Relaxed structures from a DFT study of gaseous SnBr2I; name: dibromoiodotin

They can include metastable forms and fragments. An ion may have rearranged or come apart. Learned potentials proposed many of the starting structures.

The neutral form of SnBr2I (2 Br, 1 I and 1 Sn atoms, doublet), relaxed in ωB97X-D3(BJ):
4
pbc="F F F"
Sn -0.247 -0.559 -0.288
Br -0.411 1.331 -1.86
Br -1.614 0.042 1.672
I 2.272 -0.815 0.476

The cation of SnBr2I (2 Br, 1 I and 1 Sn atoms, charge +1, singlet), relaxed in ωB97X-D3(BJ):
4
pbc="F F F"
Sn -0.009 0.006 -0.002
Br -0.517 1.173 -1.997
Br -1.738 -0.136 1.606
I 2.265 -1.043 0.393

The anion of SnBr2I (2 Br, 1 I and 1 Sn atoms, charge -1, singlet), relaxed in ωB97X-D3(BJ):
4
pbc="F F F"
Sn 0.441 0.219 -0.88
Br 1.061 1.594 1.233
Br 0.819 -2.129 0.161
I -2.321 0.317 -0.513
